Relaxed structures from a DFT study of a free-standing (01-11) film of 6 cation layers cut from hexagonal (P-3m1) La2O3; indexed on a 3.9 × 3.9 × 6.1 Å cell, 2×1 cell, with 5 H2O taken up on each face per 55 Å² cell

They can include metastable forms, forms that only their symmetry keeps from distorting, and reference structures, such as a clean host or a free molecule. Many lattices were held, and may come from another functional. Learned potentials proposed many of the starting structures, and made any amorphous part.

A film (20 H, 24 La and 46 O atoms), relaxed in r2SCAN+rVV10:
90
Lattice="7.8549 0 0 1.9637 6.9654 0 0 0 36.1" pbc="T T F"
H 7.825 0.711 7.004
O 7.817 0.272 7.856
H 3.575 3.374 7.965
H 2.238 5.764 7.997
H 5.875 5.496 8.256
O 4.282 2.863 8.396
H 7.443 3.561 8.396
H 1.634 4.304 8.357
O 2.468 4.837 8.372
H 5.037 3.561 8.46
H 6.299 0.001 8.596
H 1.613 0.205 8.622
O 8.227 3.296 8.905
O 5.872 4.761 8.877
O 5.803 0.003 9.458
O 2.069 0.209 9.493
H 1.859 3.148 9.893
La 7.76 1.247 10.267
La 4.03 1.286 10.409
La 4 4.951 10.616
O 2.177 3.02 10.802
La 7.72 4.872 10.768
O 5.862 2.887 10.938
O 1.956 6.014 11.343
O 5.864 6.078 11.499
O 7.919 1.634 12.587
O 3.908 1.63 12.722
La 5.908 2.782 13.332
La 1.974 2.804 13.365
O 7.855 4.651 13.392
O 3.904 4.68 13.475
La 1.989 6.474 13.688
La 5.879 6.486 13.838
O 1.94 0.635 14.541
O 5.932 0.608 14.512
O 1.955 3.378 15.619
O 5.897 3.399 15.637
La 3.918 4.503 16.326
La 7.863 4.518 16.333
O 5.897 6.339 16.6
O 1.967 6.306 16.674
La 1.956 1.213 16.822
La 5.9 1.233 16.811
O 3.916 2.366 17.47
O 7.865 2.375 17.475
O 3.941 4.98 18.629
O 7.847 4.971 18.624
La 1.958 6.112 19.289
La 5.902 6.133 19.278
O 5.891 1.039 19.425
O 1.961 1.006 19.5
La 3.939 2.843 19.773
La 7.848 2.828 19.767
O 1.959 3.946 20.463
O 5.903 3.968 20.481
O 1.926 6.737 21.588
O 5.919 6.71 21.559
La 1.979 0.859 22.262
La 5.87 0.871 22.412
O 3.954 2.666 22.624
O 7.857 2.693 22.708
La 5.883 4.541 22.735
La 1.95 4.563 22.768
O 3.95 5.715 23.378
O 7.795 5.71 23.512
O 1.994 1.267 24.601
O 5.901 1.331 24.756
O 1.997 4.458 25.162
La 7.993 2.473 25.331
O 5.681 4.326 25.298
La 3.858 2.394 25.485
La 3.828 6.06 25.691
La 7.952 6.098 25.833
H 5.999 4.196 26.207
O 3.825 0.17 26.607
O 7.946 0.377 26.642
O 1.988 2.584 27.224
O 7.489 4.049 27.194
H 4.282 0.175 27.478
H 7.449 0.38 27.503
H 2.823 3.785 27.641
O 5.392 2.511 27.728
H 6.227 3.043 27.742
H 8.273 3.783 27.701
O 3.577 4.483 27.704
H 1.984 1.85 27.845
H 5.621 1.584 28.104
H 4.284 3.972 28.136
O 5.932 0.109 28.244
H 7.888 6.636 29.096

A film (20 H, 24 La and 46 O atoms), relaxed in r2SCAN+rVV10:
90
Lattice="7.8549 0 0 1.9637 6.9654 0 0 0 36.1" pbc="T T F"
H 3.789 0.689 7.02
O 3.829 0.247 7.87
H 7.095 3.179 8.034
H 5.935 5.641 8.079
O 7.904 2.683 8.247
H 8.598 3.423 8.23
H 1.645 5.376 8.187
H 3.226 3.677 8.393
H 5.29 4.188 8.526
H 5.4 0.066 8.553
O 6.111 4.774 8.564
H 2.377 0.082 8.682
O 1.625 4.61 8.766
O 4.002 3.357 8.887
O 5.921 0.068 9.397
O 1.878 0.086 9.547
H 1.963 3.316 9.901
La 3.995 1.339 10.252
La 7.762 1.198 10.372
La 7.739 4.858 10.623
O 1.843 2.929 10.789
La 3.92 4.965 10.792
O 6.011 2.924 10.904
O 5.907 6.077 11.395
O 1.867 5.996 11.453
O 3.881 1.672 12.599
O 7.887 1.59 12.68
La 5.899 2.794 13.303
O 3.922 4.711 13.337
La 1.937 2.787 13.352
O 7.806 4.627 13.512
La 5.88 6.506 13.736
La 1.943 6.462 13.784
O 1.963 0.627 14.525
O 5.867 0.624 14.5
O 1.967 3.387 15.595
O 5.85 3.381 15.627
La 3.917 4.508 16.342
La 7.826 4.502 16.283
O 1.952 6.323 16.607
O 5.872 6.321 16.618
La 1.951 1.216 16.804
La 5.868 1.226 16.798
O 7.846 2.366 17.44
O 3.899 2.366 17.478
O 3.914 4.985 18.626
O 7.836 4.972 18.592
La 1.93 6.117 19.276
La 5.891 6.13 19.257
O 5.882 1.031 19.421
O 1.934 1.012 19.49
La 7.834 2.83 19.732
La 3.918 2.845 19.78
O 1.931 3.953 20.446
O 5.895 3.97 20.458
O 5.901 6.705 21.546
O 1.908 6.728 21.575
La 1.96 0.853 22.242
La 5.852 0.866 22.394
O 3.936 2.671 22.558
O 7.84 2.683 22.706
La 5.866 4.537 22.714
La 1.933 4.557 22.752
O 3.933 5.709 23.363
O 7.777 5.704 23.498
O 1.988 1.267 24.585
O 5.872 1.328 24.741
O 1.982 4.45 25.148
La 7.974 2.468 25.308
O 5.659 4.319 25.281
La 3.838 2.39 25.492
La 3.812 6.055 25.673
La 7.933 6.092 25.815
H 5.986 4.19 26.188
O 3.806 0.162 26.603
O 7.927 0.373 26.615
O 1.963 2.58 27.218
O 7.467 4.042 27.175
H 4.265 0.164 27.473
H 7.431 0.376 27.478
H 2.801 3.783 27.634
O 5.371 2.504 27.724
H 6.206 3.038 27.73
H 8.252 3.771 27.678
O 3.558 4.478 27.691
H 1.954 1.847 27.841
H 5.607 1.576 28.095
H 4.264 3.97 28.128
O 5.925 0.103 28.229
H 7.891 6.628 29.08

A film (20 H, 24 La and 46 O atoms), relaxed in r2SCAN+rVV10:
90
Lattice="7.8549 0 0 1.9637 6.9654 0 0 0 36.1" pbc="T T F"
H 7.802 0.879 6.997
O 7.76 0.454 7.854
H 2.131 5.927 8.036
H 3.496 3.383 8.09
H 5.696 5.503 8.082
H 7.608 3.389 8.22
H 1.604 4.422 8.386
O 2.385 5.025 8.433
H 5.248 3.995 8.534
H 6.268 0.077 8.598
H 1.606 0.258 8.623
O 4.158 3.041 8.703
O 5.905 4.795 8.698
O 8.28 3.307 8.904
O 5.793 0.008 9.467
O 2.07 0.206 9.485
H 1.883 3.112 9.908
La 7.759 1.273 10.303
La 4.027 1.319 10.387
La 3.939 4.954 10.639
La 7.737 4.875 10.77
O 5.946 2.92 10.947
O 2.085 3.029 10.857
O 1.947 6.03 11.375
O 5.852 6.059 11.459
O 7.914 1.618 12.638
O 3.916 1.63 12.705
La 5.912 2.781 13.336
La 1.976 2.793 13.38
O 3.897 4.679 13.447
O 7.848 4.655 13.387
La 1.983 6.469 13.721
La 5.879 6.478 13.806
O 5.913 0.598 14.524
O 1.958 0.624 14.553
O 1.956 3.384 15.629
O 5.894 3.401 15.641
La 3.922 4.507 16.341
La 7.857 4.519 16.342
O 5.895 6.329 16.63
O 1.966 6.311 16.675
La 1.958 1.214 16.831
La 5.895 1.23 16.816
O 3.917 2.368 17.479
O 7.862 2.373 17.479
O 3.936 4.978 18.64
O 7.848 4.967 18.632
La 1.955 6.112 19.298
La 5.901 6.13 19.284
O 5.89 1.034 19.434
O 1.959 1.006 19.506
La 3.937 2.841 19.784
La 7.847 2.824 19.772
O 1.956 3.943 20.471
O 5.902 3.964 20.487
O 1.924 6.734 21.596
O 5.916 6.708 21.568
La 1.977 0.856 22.27
La 5.867 0.868 22.419
O 3.951 2.664 22.626
O 7.855 2.689 22.718
La 5.881 4.538 22.741
La 1.948 4.56 22.776
O 3.948 5.711 23.386
O 7.792 5.707 23.519
O 1.994 1.264 24.609
O 5.898 1.327 24.763
O 1.994 4.454 25.169
La 7.99 2.469 25.338
O 5.679 4.321 25.305
La 3.856 2.39 25.495
La 3.826 6.056 25.698
La 7.95 6.094 25.839
H 5.998 4.193 26.213
O 3.822 0.166 26.616
O 7.944 0.373 26.648
O 1.984 2.58 27.232
O 7.486 4.045 27.2
H 4.28 0.17 27.487
H 7.447 0.375 27.51
H 2.82 3.778 27.648
O 5.391 2.504 27.734
H 6.226 3.038 27.749
H 8.271 3.778 27.707
O 3.577 4.476 27.709
H 1.98 1.846 27.853
H 5.621 1.578 28.111
H 4.284 3.964 28.141
O 5.932 0.104 28.251
H 7.889 6.629 29.103

A film (20 H, 24 La and 46 O atoms), relaxed in r2SCAN+rVV10:
90
Lattice="7.8549 0 0 1.9637 6.9654 0 0 0 35.9" pbc="T T F"
H 4.27 0.931 7.019
O 4.553 0.015 7.157
H 5.879 5.456 7.75
H 4.665 3.245 7.829
H 5.229 0.056 7.884
O 3.872 2.684 7.938
H 2.123 5.284 7.901
H 3.152 3.405 7.98
H 8.505 3.553 8.134
H 2.158 0.017 8.258
H 6.498 4.078 8.339
O 5.682 4.699 8.342
O 2.3 4.594 8.546
O 7.744 3.243 8.65
O 1.974 0.164 9.193
O 5.936 0.034 9.441
H 1.955 3.266 9.691
La 7.758 1.236 10.097
La 4.055 1.21 10.177
La 4.016 4.887 10.454
O 2.103 2.946 10.599
La 7.889 4.95 10.556
O 5.711 2.941 10.697
O 2.066 5.998 11.238
O 5.884 6.019 11.248
O 7.877 1.646 12.384
O 3.896 1.585 12.491
La 5.877 2.787 13.096
La 1.976 2.786 13.15
O 7.898 4.676 13.171
O 3.94 4.63 13.305
La 1.988 6.475 13.54
La 5.894 6.466 13.607
O 1.955 0.628 14.328
O 5.915 0.61 14.299
O 1.964 3.362 15.406
O 5.917 3.381 15.415
La 3.938 4.483 16.101
La 7.871 4.498 16.118
O 1.972 6.304 16.43
O 5.907 6.318 16.384
La 1.971 1.2 16.609
La 5.909 1.219 16.592
O 3.931 2.352 17.255
O 7.877 2.357 17.265
O 3.948 4.973 18.409
O 7.861 4.96 18.406
La 1.969 6.101 19.073
La 5.913 6.12 19.06
O 5.901 1.024 19.219
O 1.975 0.995 19.289
La 3.95 2.834 19.559
La 7.861 2.815 19.552
O 1.969 3.937 20.244
O 5.916 3.957 20.261
O 5.929 6.69 21.346
O 1.938 6.72 21.371
La 1.992 0.842 22.045
La 5.879 0.852 22.193
O 3.964 2.652 22.387
O 7.87 2.674 22.493
La 5.893 4.523 22.517
La 1.963 4.546 22.551
O 3.962 5.698 23.164
O 7.806 5.691 23.297
O 2.012 1.251 24.387
O 5.907 1.314 24.54
O 2.011 4.438 24.946
La 8.004 2.455 25.109
O 5.688 4.305 25.082
La 3.868 2.376 25.282
La 3.84 6.041 25.476
La 7.963 6.079 25.615
H 6.014 4.176 25.988
O 3.837 0.149 26.398
O 0.101 0.359 26.418
O 1.994 2.566 27.015
O 7.497 4.028 26.971
H 4.294 0.152 27.269
H 7.46 0.362 27.28
H 2.831 3.768 27.433
O 5.399 2.491 27.524
H 6.234 3.023 27.531
H 8.282 3.758 27.476
O 3.585 4.466 27.495
H 1.986 1.832 27.636
H 5.633 1.563 27.895
H 4.292 3.956 27.928
O 5.951 0.089 28.029
H 7.916 6.615 28.881

A film (20 H, 24 La and 46 O atoms), relaxed in r2SCAN+rVV10:
90
Lattice="7.8549 0 0 1.9637 6.9654 0 0 0 35.6" pbc="T T F"
H 0.323 0.933 6.991
O 0.604 0.017 7.131
H 1.931 5.459 7.723
H 8.573 3.249 7.795
H 1.284 0.058 7.855
O 7.78 2.688 7.901
H 7.061 3.407 7.949
H 6.033 5.288 7.877
H 4.559 3.556 8.101
H 6.067 0.021 8.229
H 2.55 4.081 8.311
O 1.735 4.702 8.316
O 6.209 4.599 8.523
O 3.798 3.246 8.618
O 5.885 0.168 9.164
O 1.993 0.039 9.407
H 5.866 3.27 9.662
La 3.814 1.241 10.067
La 7.965 1.215 10.145
La 7.926 4.892 10.429
La 3.947 4.955 10.522
O 6.013 2.949 10.571
O 1.767 2.944 10.665
O 1.942 6.025 11.216
O 5.976 6.004 11.209
O 3.933 1.65 12.355
O 7.806 1.59 12.459
La 1.934 2.794 13.062
La 5.885 2.788 13.122
O 3.955 4.682 13.142
O 7.851 4.633 13.269
La 5.896 6.479 13.513
La 1.951 6.472 13.574
O 1.969 0.62 14.268
O 5.867 0.63 14.296
O 1.975 3.384 15.38
O 5.873 3.367 15.379
La 3.922 4.499 16.096
La 7.854 4.491 16.056
O 1.967 6.321 16.354
O 5.876 6.312 16.388
La 1.966 1.219 16.553
La 5.882 1.211 16.583
O 3.921 2.358 17.242
O 7.855 2.359 17.214
O 3.92 4.974 18.386
O 7.854 4.975 18.359
La 1.954 6.113 19.047
La 5.893 6.122 19.017
O 1.952 1.011 19.246
O 5.899 1.02 19.212
La 3.921 2.842 19.544
La 7.853 2.833 19.504
O 1.945 3.948 20.221
O 5.902 3.966 20.221
O 1.951 6.711 21.332
O 5.908 6.703 21.304
La 1.969 0.859 22.026
La 5.879 0.852 22.088
O 3.924 2.698 22.33
O 7.82 2.65 22.458
La 1.986 4.538 22.538
La 5.89 4.544 22.478
O 3.969 5.741 23.141
O 7.842 5.682 23.245
O 1.978 1.307 24.384
O 5.799 1.328 24.391
O 2.152 4.389 24.935
O 5.763 4.382 25.029
La 7.828 2.377 25.078
La 3.849 2.44 25.171
La 3.81 6.117 25.455
La 7.961 6.091 25.534
H 5.909 4.061 25.938
O 7.819 0.327 26.193
O 3.927 0.198 26.436
O 7.976 4.085 26.983
O 5.566 2.734 27.078
O 2.185 2.63 27.284
H 1.369 3.251 27.289
H 3.743 0.346 27.371
H 7.216 3.776 27.499
H 0.674 0.308 27.745
H 5.74 2.044 27.723
H 4.714 3.925 27.651
O 3.995 4.645 27.698
H 3.201 4.083 27.803
H 1.99 1.874 27.877
O 1.355 0.35 28.469
H 3.599 6.399 28.609

A film (20 H, 24 La and 46 O atoms), relaxed in r2SCAN+rVV10:
90
Lattice="7.8549 0 0 1.9637 6.9654 0 0 0 36.1" pbc="T T F"
H 3.882 0.74 7.006
O 3.944 0.305 7.857
H 8.357 3.333 8.018
H 5.929 5.716 8.116
H 4.296 3.479 8.253
H 2.238 5.927 8.34
H 6.461 4.156 8.426
H 2.483 4.386 8.389
O 1.766 5.088 8.421
H 5.437 0.128 8.572
H 2.432 0.15 8.643
O 7.745 3.108 8.725
O 5.841 4.89 8.692
O 3.565 3.308 8.858
O 5.943 0.113 9.433
O 1.866 0.115 9.46
H 2.011 3.125 9.88
La 4.016 1.342 10.312
La 7.773 1.291 10.348
La 7.831 4.908 10.591
O 1.9 3.005 10.837
La 4.036 4.945 10.762
O 5.854 2.946 10.933
O 1.93 6.015 11.394
O 5.965 6.092 11.407
O 7.883 1.623 12.648
O 3.88 1.65 12.652
La 5.898 2.806 13.319
O 3.957 4.711 13.325
La 1.947 2.798 13.363
O 7.864 4.643 13.49
La 1.963 6.467 13.731
La 5.9 6.504 13.761
O 1.956 0.623 14.53
O 5.901 0.626 14.507
O 1.99 3.391 15.606
O 5.875 3.404 15.635
La 7.859 4.517 16.299
La 3.932 4.52 16.356
O 1.971 6.315 16.644
O 5.896 6.339 16.625
La 1.971 1.219 16.81
La 5.892 1.237 16.804
O 7.87 2.375 17.447
O 3.92 2.376 17.485
O 3.94 4.988 18.639
O 7.856 4.972 18.607
La 1.953 6.12 19.287
La 5.915 6.134 19.271
O 5.903 1.034 19.42
O 1.955 1.016 19.497
La 7.857 2.831 19.742
La 3.94 2.847 19.788
O 1.956 3.952 20.459
O 5.916 3.969 20.473
O 1.927 6.734 21.588
O 5.922 6.711 21.557
La 1.98 0.857 22.257
La 5.873 0.87 22.411
O 3.959 2.672 22.588
O 7.862 2.687 22.72
La 5.887 4.54 22.728
La 1.953 4.561 22.765
O 3.954 5.713 23.374
O 7.797 5.708 23.512
O 2.008 1.268 24.598
O 5.896 1.331 24.755
O 2.003 4.453 25.161
La 7.996 2.471 25.322
O 5.681 4.323 25.295
La 3.86 2.393 25.499
La 3.834 6.058 25.686
La 7.954 6.095 25.83
H 6.006 4.193 26.202
O 3.828 0.166 26.616
O 7.949 0.375 26.63
O 1.986 2.583 27.229
O 7.489 4.045 27.187
H 4.285 0.169 27.486
H 7.454 0.379 27.493
H 2.822 3.784 27.644
O 5.393 2.507 27.735
H 6.228 3.041 27.742
H 8.274 3.774 27.692
O 3.579 4.481 27.702
H 1.977 1.849 27.851
H 5.628 1.58 28.106
H 4.285 3.973 28.139
O 5.946 0.107 28.242
H 7.911 6.633 29.094
